Relaxed surfaces of ISe26Mg26Li (F-43m)

Miller indices refer to the conventional cell with roughly a = 17.9 Å. A slab's termination, or an adsorbate's site, needn't be the most stable one. Unless it was free, the lattice is the bulk crystal's, which may come from another functional.

A (110) slab (2 I, 2 Li, 52 Mg and 52 Se atoms), relaxed in PBEsol with the first 36 atoms held:
108
Lattice="12.6247 0 0 0 17.854 0 0 0 24.9059" pbc="T T F"
I 0 0 11.434
Mg 6.312 1.477 11.434
Mg 2.373 1.678 11.434
Mg 10.251 1.678 11.434
Se 0 5.95 11.434
Se 4.21 5.95 11.434
Se 8.415 5.95 11.434
Mg 2.094 7.446 11.434
Mg 6.312 7.45 11.434
Mg 10.531 7.446 11.434
Se 0 11.904 11.434
Se 4.246 11.93 11.434
Se 8.378 11.93 11.434
Mg 2.142 13.325 11.434
Mg 10.483 13.325 11.434
Li 6.312 13.391 11.434
Se 4.23 17.822 11.434
Se 8.395 17.822 11.434
Se 6.312 2.977 13.536
Mg 4.201 4.464 13.545
Mg 8.424 4.464 13.545
Se 2.105 8.927 13.539
Se 10.52 8.927 13.539
Se 6.312 8.959 13.516
Mg 0 10.408 13.528
Mg 4.181 10.442 13.472
Mg 8.444 10.442 13.472
Se 2.138 14.863 13.526
Se 6.312 14.851 13.5
Se 10.487 14.863 13.526
Se 2.092 2.991 13.571
Se 10.532 2.991 13.571
Mg 0 4.529 13.575
Mg 4.274 16.34 13.565
Mg 8.351 16.34 13.565
Mg 0 16.176 13.807
Se 0 17.817 7.041
Se 0 5.854 7.094
Se 4.217 5.867 7.086
Se 8.408 5.867 7.086
Se 4.244 11.745 7.126
Se 8.381 11.745 7.126
Se 0 11.814 7.134
Se 4.211 17.757 7.084
Se 8.414 17.757 7.084
Mg 2.131 1.119 7.663
Mg 6.312 1.115 7.666
Mg 10.493 1.119 7.663
Mg 2.107 7.078 7.663
Mg 6.312 7.107 7.656
Mg 10.518 7.078 7.663
Mg 2.153 12.95 7.697
Mg 10.471 12.95 7.697
Mg 6.312 13.008 7.778
Mg 0 16.159 8.925
Mg 4.235 4.535 9.245
Mg 8.39 4.535 9.245
Mg 4.266 16.373 9.232
Mg 8.359 16.373 9.232
Se 2.111 3.042 9.31
Se 10.513 3.042 9.31
Mg 0 4.54 9.266
Mg 0 10.436 9.279
Mg 4.211 10.462 9.331
Mg 8.414 10.462 9.331
Se 2.14 14.885 9.349
Se 10.485 14.885 9.349
Se 6.312 3.004 9.356
Se 2.104 8.949 9.356
Se 10.52 8.949 9.356
Se 6.312 8.952 9.371
Se 6.312 14.906 9.403
Mg 6.312 7.266 15.416
Se 4.189 0.043 15.595
Se 8.436 0.043 15.595
Se 0 11.917 15.633
Se 4.228 11.984 15.561
Se 8.397 11.984 15.561
Se 0 0.019 15.665
Mg 6.312 1.508 15.716
Se 0 5.915 15.687
Se 4.183 5.947 15.662
Se 8.442 5.947 15.662
Mg 2.035 7.396 15.661
Mg 10.589 7.396 15.661
Mg 2.095 13.452 15.702
Mg 10.529 13.452 15.702
Mg 6.312 13.55 15.684
Mg 2.089 1.564 15.8
Mg 10.536 1.564 15.8
Mg 3.917 10.171 17.191
Mg 8.708 10.171 17.191
Mg 4.155 3.976 17.337
Mg 8.47 3.976 17.337
Mg 0 9.993 17.272
Mg 4.211 16.047 17.31
Mg 8.413 16.047 17.31
Mg 0 16.036 17.407
Li 0 4.11 17.469
Se 2.072 2.852 17.913
Se 6.312 2.851 17.862
Se 10.552 2.852 17.913
Se 2.073 8.74 17.884
Se 10.552 8.74 17.884
I 6.312 8.87 17.929
Se 2.116 14.778 17.869
Se 6.312 14.808 17.893
Se 10.509 14.778 17.869

A (110) slab (2 I, 2 Li, 52 Mg and 52 Se atoms), relaxed in PBEsol:
108
Lattice="12.6247 0 0 0 17.854 0 0 0 25.3793" pbc="T T F"
Se 6.312 14.829 7.129
Se 6.312 3.023 7.298
Se 2.116 3.069 7.297
Se 10.509 3.069 7.297
Se 2.112 8.874 7.307
Se 6.312 8.856 7.291
Se 10.513 8.874 7.307
Se 2.214 14.732 7.268
Se 10.41 14.732 7.268
Mg 0 15.651 7.699
Mg 4.239 4.29 7.874
Mg 8.386 4.29 7.874
Mg 0 10.069 7.908
Mg 4.22 10.106 7.911
Mg 8.405 10.106 7.911
Mg 4.308 15.998 7.875
Mg 8.317 15.998 7.875
Mg 0 4.247 7.965
Li 6.312 13.489 9.279
Mg 6.312 1.595 9.417
Mg 2.345 1.778 9.439
Mg 10.28 1.778 9.439
Mg 2.188 13.354 9.422
Mg 10.437 13.354 9.422
I 0 0.049 9.476
Se 4.222 0.08 9.549
Se 8.402 0.08 9.549
Mg 2.107 7.565 9.475
Mg 6.312 7.564 9.457
Mg 10.517 7.565 9.475
Se 0 11.991 9.571
Se 4.296 11.977 9.573
Se 8.329 11.977 9.573
Se 0 6.091 9.672
Se 4.211 6.077 9.655
Se 8.414 6.077 9.655
Se 2.149 14.928 11.536
Se 6.312 14.95 11.451
Se 10.476 14.928 11.536
Se 2.072 3.073 11.619
Se 6.312 3.066 11.581
Se 10.553 3.073 11.619
Se 2.104 9.024 11.623
Se 6.312 9.011 11.625
Se 10.521 9.024 11.623
Mg 4.201 10.522 11.642
Mg 8.423 10.522 11.642
Mg 4.191 4.541 11.731
Mg 8.433 4.541 11.731
Mg 0 10.512 11.693
Mg 4.27 16.444 11.687
Mg 8.354 16.444 11.687
Mg 0 4.639 11.812
Mg 0 16.217 11.913
Mg 6.312 7.29 13.466
Mg 2.121 13.468 13.648
Mg 10.504 13.468 13.648
Mg 6.312 13.566 13.567
Mg 2.111 1.595 13.737
Mg 6.312 1.585 13.686
Mg 10.514 1.595 13.737
Mg 2.042 7.517 13.692
Mg 10.583 7.517 13.692
Se 0 0.084 13.754
Se 4.209 0.097 13.756
Se 8.416 0.097 13.756
Se 4.164 6.001 13.843
Se 8.461 6.001 13.843
Se 0 11.993 13.798
Se 4.24 12 13.76
Se 8.384 12 13.76
Se 0 6.023 13.928
Se 2.101 15.004 15.724
Se 6.312 15.018 15.707
Se 10.523 15.004 15.724
Se 2.016 3.05 15.806
Se 6.312 3.064 15.808
Se 10.609 3.05 15.806
Se 2.09 9.007 15.831
Se 10.535 9.007 15.831
I 6.312 8.976 15.903
Mg 3.967 10.705 15.94
Mg 8.657 10.705 15.94
Mg 0 16.491 15.922
Mg 4.205 16.492 15.904
Mg 8.42 16.492 15.904
Mg 4.124 4.427 15.957
Mg 8.5 4.427 15.957
Mg 0 10.522 15.963
Li 0 4.562 16.101
Mg 6.312 13.174 17.414
Mg 6.312 1.142 17.471
Mg 2.093 1.179 17.469
Mg 10.532 1.179 17.469
Mg 2.005 7.071 17.504
Mg 10.62 7.071 17.504
Mg 2.073 13.217 17.506
Mg 10.551 13.217 17.506
Mg 6.312 6.724 17.68
Se 4.098 5.805 18.111
Se 8.527 5.805 18.111
Se 0 11.95 18.082
Se 4.197 11.996 18.082
Se 8.428 11.996 18.082
Se 0 17.783 18.088
Se 4.2 17.801 18.072
Se 8.424 17.801 18.072
Se 0 5.902 18.25

A (331) slab (3 I, 3 Li, 78 Mg and 78 Se atoms), relaxed in PBEsol with the first 54 atoms held:
162
Lattice="12.6247 0 0 6.3124 27.5149 0 0 0 25.6494" pbc="T T F"
Mg 4.201 7.725 11.315
Mg 8.424 7.725 11.315
Mg 12.625 7.796 11.329
Mg 10.513 16.893 11.301
Mg 14.736 16.893 11.301
Mg 6.312 16.95 11.256
Mg 8.454 26.003 11.323
Mg 16.795 26.003 11.323
Li 12.625 26.067 11.308
Se 6.312 6.276 11.647
Se 4.22 15.454 11.613
Se 8.405 15.454 11.613
Se 6.312 24.62 11.649
Se 10.559 24.645 11.643
Se 14.691 24.645 11.643
Se 2.092 6.298 11.678
Se 10.532 6.298 11.678
Se 12.625 15.449 11.65
Mg 6.312 10.855 12.455
Mg 4.274 1.911 12.706
Mg 8.351 1.911 12.706
Mg 10.586 11.07 12.652
Mg 14.664 11.07 12.652
Mg 8.406 20.281 12.671
Mg 12.625 20.284 12.671
Mg 16.843 20.281 12.671
Se 6.312 0.448 12.984
Se 2.138 0.465 13.006
Se 10.487 0.465 13.006
Mg 12.625 1.807 12.979
Se 4.175 9.642 13.029
Se 8.45 9.642 13.029
Se 6.312 18.825 13.015
Se 10.522 18.825 13.015
Se 14.727 18.825 13.015
Se 12.625 9.637 13.058
Mg 6.312 5.305 14.05
Mg 12.625 14.471 14.041
Mg 3.939 14.667 13.995
Mg 8.686 14.667 13.995
Mg 6.312 23.644 14.03
Mg 10.493 23.664 13.969
Mg 14.756 23.664 13.969
Mg 2.132 5.351 14.096
Mg 10.493 5.351 14.096
Se 4.207 3.862 14.379
Se 8.417 3.862 14.379
Se 12.625 3.898 14.393
I 6.312 13.033 14.38
Se 10.542 13.002 14.387
Se 14.707 13.002 14.387
Se 8.417 22.205 14.381
Se 12.625 22.231 14.351
Se 16.832 22.205 14.381
Se 2.123 5.136 7.425
Se 6.312 5.101 7.422
Se 10.502 5.136 7.425
Se 4.239 14.251 7.36
Se 8.386 14.251 7.36
Se 12.625 14.262 7.417
Li 6.312 15.527 7.495
Se 10.524 23.341 7.471
Se 14.725 23.341 7.471
Se 6.312 23.418 7.463
Mg 4.237 6.425 7.657
Mg 8.387 6.425 7.657
Mg 10.471 15.457 7.679
Mg 14.778 15.457 7.679
Mg 12.625 6.386 7.768
Mg 8.447 24.621 7.812
Mg 12.625 24.604 7.844
Mg 16.803 24.621 7.812
Se 12.625 26.993 8.599
Se 4.205 8.697 8.778
Se 8.419 8.697 8.778
Se 12.625 8.704 8.771
Se 6.312 17.745 8.756
Se 10.512 17.803 8.786
Se 14.737 17.803 8.786
Se 8.425 26.965 8.833
Se 16.825 26.965 8.833
Mg 6.312 10.071 8.955
Mg 10.525 10.053 9.135
Mg 14.724 10.053 9.135
Mg 8.364 19.09 9.106
Mg 12.625 19.104 9.136
Mg 16.886 19.09 9.106
Mg 4.275 0.637 9.33
Mg 8.35 0.637 9.33
Mg 4.234 13.627 9.778
Mg 8.391 13.627 9.778
Mg 12.625 0.244 9.879
Mg 6.312 4.386 9.916
Mg 2.363 4.56 9.892
Mg 10.262 4.56 9.892
Mg 12.625 13.583 9.881
Mg 6.312 22.678 9.918
Mg 10.514 22.727 9.976
Mg 14.735 22.727 9.976
I 12.625 2.962 10.228
Se 6.312 12.147 10.243
Se 4.236 2.913 10.284
Se 8.389 2.913 10.284
Se 10.495 12.195 10.302
Se 14.754 12.195 10.302
Se 8.417 21.271 10.275
Se 12.625 21.285 10.283
Se 16.832 21.271 10.275
Mg 6.312 18.006 15.536
Mg 12.625 27.26 15.505
Se 2.071 7.326 15.612
Se 6.312 7.303 15.618
Se 10.553 7.326 15.612
Mg 4.174 8.737 15.609
Mg 8.45 8.737 15.609
Li 12.625 8.728 15.566
Se 12.625 16.476 15.63
Mg 10.525 17.969 15.555
Mg 14.725 17.969 15.555
Se 6.312 25.617 15.639
Se 10.549 25.666 15.567
Se 14.701 25.666 15.567
Mg 8.413 27.126 15.572
Mg 16.837 27.126 15.572
Se 4.218 16.506 15.686
Se 8.407 16.506 15.686
Mg 12.625 20.965 16.644
Mg 4.221 2.847 16.936
Mg 8.404 2.847 16.936
Mg 8.402 21.16 16.884
Mg 16.847 21.16 16.884
Mg 12.625 2.859 16.953
Se 12.625 10.658 16.998
Mg 10.554 12.004 16.994
Mg 14.696 12.004 16.994
Se 2.105 1.452 17.172
Se 10.52 1.452 17.172
Se 4.166 10.602 17.242
Se 8.458 10.602 17.242
Se 6.312 19.802 17.231
Se 10.512 19.805 17.232
Se 14.737 19.805 17.232
Se 6.312 1.441 17.269
Mg 6.312 11.81 17.504
Mg 10.271 24.314 17.637
Mg 14.978 24.314 17.637
Mg 6.312 5.812 17.714
Mg 2.096 5.863 17.682
Mg 10.528 5.863 17.682
Mg 4.198 14.969 17.747
Mg 8.427 14.969 17.747
Mg 12.625 14.961 17.714
Mg 6.312 24.144 17.731
Se 4.194 4.835 18.536
Se 8.431 4.835 18.536
Se 12.625 4.84 18.542
Se 10.522 14.018 18.595
Se 14.728 14.018 18.595
Se 8.394 23.115 18.603
Se 16.856 23.115 18.603
Se 6.312 14.066 18.662
I 12.625 23.225 18.66
